Relaxed structures from a DFT study of gaseous MeCN; name: acetonitrile

They can include metastable forms and fragments. An ion may have rearranged or come apart. Learned potentials proposed many of the starting structures.

The neutral form of the molecule with SMILES CC#N (2 C, 3 H and 1 N atoms, singlet), relaxed in ωB97X-D3(BJ):
6
pbc="F F F"
C -0.493 -0.009 0.031
C 0.966 0.017 -0.061
N 2.112 0.038 -0.132
H -0.881 -0.881 -0.497
H -0.797 -0.06 1.077
H -0.908 0.894 -0.418

The cation of the molecule with SMILES CC#N (2 C, 3 H and 1 N atoms, charge +1, doublet), relaxed in ωB97X-D3(BJ):
6
pbc="F F F"
C -0.485 0.044 0.066
C 0.915 0.032 -0.047
N 2.114 -0.008 -0.165
H -0.81 -0.831 -0.558
H -0.809 -0.177 1.092
H -0.925 0.94 -0.388
